Relaxed surfaces of InAgS2 (Pna21)

Miller indices refer to the conventional cell with roughly a = 7.0 Å, b = 8.3 Å, c = 6.7 Å. A slab's termination, or an adsorbate's site, needn't be the most stable one. Unless it was free, the lattice is the bulk crystal's, which may come from another functional.

A (010) slab (8 Ag, 8 In and 16 S atoms), relaxed in r2SCAN:
32
Lattice="6.7434 0 0 0 7.0497 0 0 0 28.9733" pbc="T T F"
S 2.469 0.169 6.806
S 5.889 2.802 7.352
In 0.385 0.746 7.724
Ag 3.464 2.175 7.842
Ag 3.26 6.525 9.106
S 2.483 4.006 9.307
In 6.724 4.054 9.314
S 5.867 6.38 9.295
Ag 0.014 0.603 11.358
S 2.584 0.6 11.36
In 3.363 2.97 11.379
S 5.85 3.004 11.387
S 2.565 4.142 13.408
In 3.355 6.493 13.421
Ag 0.013 4.161 13.478
S 5.84 6.552 13.497
S 2.468 0.497 15.476
Ag 3.385 2.888 15.495
In 6.726 0.556 15.552
S 5.937 2.907 15.565
S 2.478 4.046 17.586
In 6.735 4.08 17.595
Ag 3.385 6.447 17.616
S 5.955 6.449 17.613
S 2.495 0.67 19.678
In 3.352 2.996 19.66
S 5.855 3.044 19.666
Ag 6.632 0.524 19.867
Ag 0.092 4.875 21.131
In 3.756 6.304 21.249
S 2.517 4.248 21.621
S 5.841 6.88 22.168

A (010) slab (8 Ag, 8 In and 16 S atoms), relaxed in r2SCAN:
32
Lattice="6.7434 0 0 0 7.0497 0 0 0 28.9808" pbc="T T F"
S 5.976 6.473 6.819
S 2.479 4.05 7.286
In 0.166 4.558 7.829
Ag 3.735 6.235 7.778
Ag 6.603 0.383 9.036
S 5.85 2.893 9.29
In 3.352 2.983 9.315
S 2.476 0.647 9.387
Ag 6.721 4.119 11.385
S 2.547 4.156 11.359
In 3.343 6.508 11.386
S 5.834 6.547 11.366
S 2.468 0.504 13.442
In 6.73 0.531 13.435
Ag 3.384 2.898 13.429
S 5.935 2.884 13.505
S 2.468 4.029 15.539
In 6.73 4.056 15.546
S 5.935 6.409 15.476
Ag 3.384 6.423 15.552
S 2.547 0.632 17.622
Ag 6.721 0.594 17.596
In 3.343 2.983 17.595
S 5.834 3.023 17.615
S 2.476 4.172 19.594
S 5.85 6.417 19.691
In 3.352 6.508 19.666
Ag 6.603 3.907 19.945
In 0.166 1.033 21.152
Ag 3.735 2.71 21.203
S 2.479 0.525 21.694
S 5.976 2.948 22.161

A (100) slab (8 Ag, 8 In and 16 S atoms), relaxed in r2SCAN:
32
Lattice="6.7434 0 0 0 8.2971 0 0 0 26.2336" pbc="T T F"
S 6.088 7.145 6.845
S 5.848 3.106 7.35
Ag 3.902 7.612 7.774
In 3.584 3.232 8.095
In 6.671 5.289 8.243
S 2.463 5.365 8.184
Ag 6.492 0.783 8.329
S 2.422 1.132 8.591
Ag 3.352 5.117 10.58
S 5.931 5.186 10.668
S 5.809 0.964 10.839
In 3.321 0.928 10.928
Ag 0.009 3.101 11.897
S 2.447 7.158 11.92
In 6.693 7.204 11.878
S 2.57 3.05 11.98
S 5.819 3.01 14.314
Ag 3.381 7.25 14.336
S 5.942 7.198 14.254
In 3.321 3.055 14.355
In 6.693 5.077 15.306
S 2.437 5.113 15.394
S 2.559 1.038 15.566
Ag 6.723 0.969 15.653
S 5.794 5.28 17.643
Ag 3.121 4.931 17.905
In 3.299 1.14 17.991
S 5.834 1.217 18.049
In 0.212 7.38 18.138
Ag 0.53 3.464 18.46
S 2.476 7.254 18.883
S 2.716 2.997 19.389

A (011) slab (8 Ag, 8 In and 16 S atoms), relaxed in r2SCAN with the first 12 atoms held:
32
Lattice="7.0497 0 0 0 10.6918 0 0 0 24.1438" pbc="T T F"
S 4.154 3.981 10.477
S 6.42 9.327 10.477
In 6.507 3.502 11.104
In 4.068 8.848 11.104
S 3.017 0.31 11.711
S 0.508 5.656 11.711
Ag 2.904 5.09 12.433
Ag 0.621 10.436 12.433
S 6.542 1.961 13.053
S 4.033 7.307 13.053
Ag 4.145 1.37 13.754
Ag 6.429 6.716 13.754
S 3.948 1.198 7.532
S 6.626 6.544 7.532
Ag 0.218 4.335 8.075
Ag 3.307 9.681 8.075
Ag 5.892 0.366 8.783
Ag 4.683 5.712 8.783
S 0.596 2.287 9.228
S 2.929 7.633 9.228
In 3.047 1.853 9.703
In 0.478 7.199 9.703
S 2.88 3.47 14.384
S 0.644 8.816 14.384
In 0.5 3.049 15.092
In 3.025 8.395 15.092
In 4.123 5.062 15.73
In 6.452 10.408 15.73
S 6.526 5.169 15.804
S 4.048 10.515 15.804
S 0.547 1.427 16.905
S 2.978 6.773 16.905

A (110) slab (8 Ag, 8 In and 16 S atoms), relaxed in r2SCAN with the first 12 atoms held:
32
Lattice="6.7434 0 0 0 10.8876 0 0 0 24.2183" pbc="T T F"
In 3.372 2.539 10.359
S 5.856 2.586 10.365
S 2.484 8.688 11.139
In 0 8.686 11.187
Ag 3.402 6.348 11.646
S 5.955 6.374 11.613
Ag 0.03 1.708 12.592
S 2.583 1.745 12.572
Ag 3.402 10.227 12.976
S 5.955 10.19 12.995
Ag 0.03 5.587 13.922
S 2.583 5.562 13.955
S 2.626 8.332 6.997
S 5.849 5.376 7.545
Ag 0.591 7.245 7.548
Ag 3.63 6.331 7.979
S 2.625 1.06 8.582
In 3.36 9.603 8.889
S 5.871 9.406 9.02
Ag 0.275 0.691 9.196
In 6.734 4.84 9.689
S 2.497 4.8 9.852
In 3.437 3.277 14.303
In 3.913 7.565 14.255
S 5.917 3.317 14.413
In 0.118 9.312 15.144
S 2.567 9.35 15.346
S 5.832 7.182 15.695
In 0.369 1.932 15.97
Ag 3.796 0.41 16.285
S 2.611 2.58 16.553
S 6.139 10.881 16.974

A (110) slab (16 Ag, 16 In and 32 S atoms), relaxed in r2SCAN with the first 24 atoms held:
64
Lattice="6.7434 0 0 0 21.7752 0 0 0 25.5676" pbc="T T F"
S 2.484 8.688 11.139
S 2.484 19.576 11.139
In 0 8.686 11.187
In 0 19.573 11.187
Ag 3.402 6.348 11.646
S 5.955 6.374 11.613
Ag 3.402 17.236 11.646
S 5.955 17.261 11.613
Ag 0.03 1.708 12.592
S 2.583 1.745 12.572
Ag 0.03 12.596 12.592
S 2.583 12.633 12.572
Ag 3.402 10.227 12.976
S 5.955 10.19 12.995
Ag 3.402 21.115 12.976
S 5.955 21.078 12.995
Ag 0.03 5.587 13.922
Ag 0.03 16.475 13.922
S 2.583 5.562 13.955
S 2.583 16.449 13.955
In 3.372 3.25 14.381
S 5.856 3.247 14.429
In 3.372 14.137 14.381
S 5.856 14.135 14.429
S 2.687 19.368 6.839
Ag 4.287 17.665 7.289
Ag 0.931 17.84 7.258
S 6.057 16.096 7.386
S 2.734 1.052 8.488
S 2.543 12.032 8.62
In 3.328 20.39 8.932
Ag 0.428 0.527 9.045
S 5.869 9.46 9.018
S 5.842 20.289 9.014
Ag 0.181 11.75 9.376
In 3.637 10.176 9.585
S 2.463 15.833 9.717
In 6.702 15.853 9.697
S 2.596 4.788 9.79
In 3.397 2.465 10.315
S 5.916 2.46 10.263
In 3.293 13.696 10.408
In 0.34 4.534 10.511
S 5.772 13.61 10.471
In 3.712 7.402 15.057
S 2.4 20.101 15.097
In 6.665 20.015 15.16
In 0.025 9.47 15.253
S 2.545 9.475 15.305
S 5.968 7.148 15.778
In 3.331 17.857 15.87
S 5.835 17.878 15.851
In 0.265 1.759 15.983
Ag 3.553 0.186 16.191
S 2.497 2.476 16.55
Ag 3.8 11.409 16.522
In 6.699 13.32 16.636
S 2.471 13.422 16.553
S 5.915 21.679 16.948
S 6.106 10.883 17.079
S 2.686 17.614 18.182
Ag 4.303 15.871 18.31
Ag 0.915 16.046 18.279
S 6.059 14.343 18.729

A (210) slab (32 Ag, 32 In and 64 S atoms), relaxed in r2SCAN:
128
Lattice="6.7434 0 0 0 36.0592 0 0 0 27.5606" pbc="T T F"
S 5.936 32.398 7.222
S 2.549 34.743 7.223
S 5.854 21.488 7.954
S 5.795 3.27 8.143
In 3.726 32.787 8.103
In 0.35 34.304 8.118
S 2.574 23.876 8.299
S 5.864 10.209 8.439
S 6.052 28.457 8.449
S 2.456 5.74 8.482
Ag 4.087 11.743 8.738
In 3.575 21.701 8.704
Ag 0.733 11.927 8.772
S 2.491 13.512 8.76
S 6.047 17.542 8.966
Ag 0.198 23.461 8.978
In 3.599 3.742 9.063
Ag 0.082 5.377 9.159
Ag 3.817 28.936 9.334
Ag 6.459 30.675 9.347
S 2.472 31.143 9.343
S 2.468 19.735 9.535
In 6.679 19.751 9.575
Ag 3.409 35.389 9.578
S 5.951 35.624 9.751
S 2.478 1.709 9.874
In 0.026 1.974 9.983
Ag 3.918 17.357 10.048
In 3.339 24.955 10.386
S 2.281 9.238 10.519
S 5.809 25.016 10.545
In 6.701 27.345 10.486
S 5.616 6.913 10.631
In 3.134 6.999 10.585
In 6.519 9.289 10.574
S 2.463 27.239 10.639
In 3.155 13.821 11.06
Ag 6.473 16.231 11.057
S 5.648 13.848 11.166
S 5.852 31.943 11.423
S 2.331 16.219 11.493
Ag 3.34 20.868 11.65
In 3.361 31.918 11.59
S 2.614 34.274 11.726
S 5.931 20.801 11.788
Ag 0.081 34.273 11.831
Ag 3.31 3.028 12.008
S 5.883 2.856 12.076
Ag 0.047 23.164 12.069
S 2.607 23.345 12.175
S 2.424 5.356 12.346
Ag 6.618 5.395 12.413
Ag 3.194 10.047 12.765
S 5.767 10.095 12.818
S 5.972 28.15 12.768
In 6.532 12.448 12.946
Ag 3.424 28.065 12.87
S 2.279 12.474 12.955
In 6.741 30.443 13.225
S 2.492 30.438 13.298
In 3.341 17.117 13.514
S 5.832 17.093 13.581
In 6.728 19.374 13.646
S 2.471 19.465 13.654
In 3.356 35.347 13.915
S 5.842 35.257 13.907
In 6.713 1.546 14.046
S 2.46 1.569 13.98
In 3.369 24.279 14.336
S 5.864 24.284 14.262
In 3.16 6.214 14.615
S 5.651 6.188 14.606
S 2.396 8.567 14.742
Ag 0.052 26.656 14.69
Ag 6.566 8.615 14.795
S 2.6 26.571 14.792
Ag 3.246 13.268 15.148
S 5.796 13.306 15.215
S 5.979 31.377 15.386
S 2.511 15.806 15.484
Ag 3.419 31.557 15.492
Ag 6.681 15.634 15.552
Ag 3.453 20.448 15.729
S 5.986 20.448 15.835
S 2.56 33.92 15.773
Ag 6.711 33.854 15.911
In 6.733 22.803 15.97
S 5.703 2.444 16.067
S 2.48 22.779 16.137
S 2.277 4.814 16.395
Ag 3.101 2.431 16.503
In 6.527 4.842 16.5
S 2.245 11.749 16.929
S 5.834 27.483 16.921
In 3.147 9.374 16.987
S 5.653 9.424 17.042
In 6.506 11.664 16.975
S 2.437 29.705 17.015
In 3.329 27.376 17.075
In 6.711 29.766 17.175
Ag 0.547 1.306 17.512
In 3.397 16.689 17.577
S 5.85 16.954 17.687
S 2.579 19.098 17.809
Ag 0.037 19.332 17.983
In 3.307 34.97 17.986
S 5.839 34.987 18.026
S 5.843 23.579 18.218
Ag 3.088 24.046 18.214
Ag 0.445 25.786 18.227
Ag 3.454 13.286 18.402
In 0.227 14.92 18.498
S 2.675 1.12 18.594
Ag 3.57 31.261 18.583
S 5.862 5.15 18.8
Ag 4.105 6.736 18.788
Ag 0.715 6.92 18.823
In 0.204 33.021 18.857
S 2.492 8.454 19.122
S 5.828 12.922 19.079
S 2.681 26.264 19.112
S 5.945 30.846 19.262
S 2.423 15.392 19.418
In 3.722 20.417 19.443
In 0.354 21.935 19.458
S 2.482 33.234 19.607
S 5.92 19.979 20.338
S 2.564 22.324 20.339
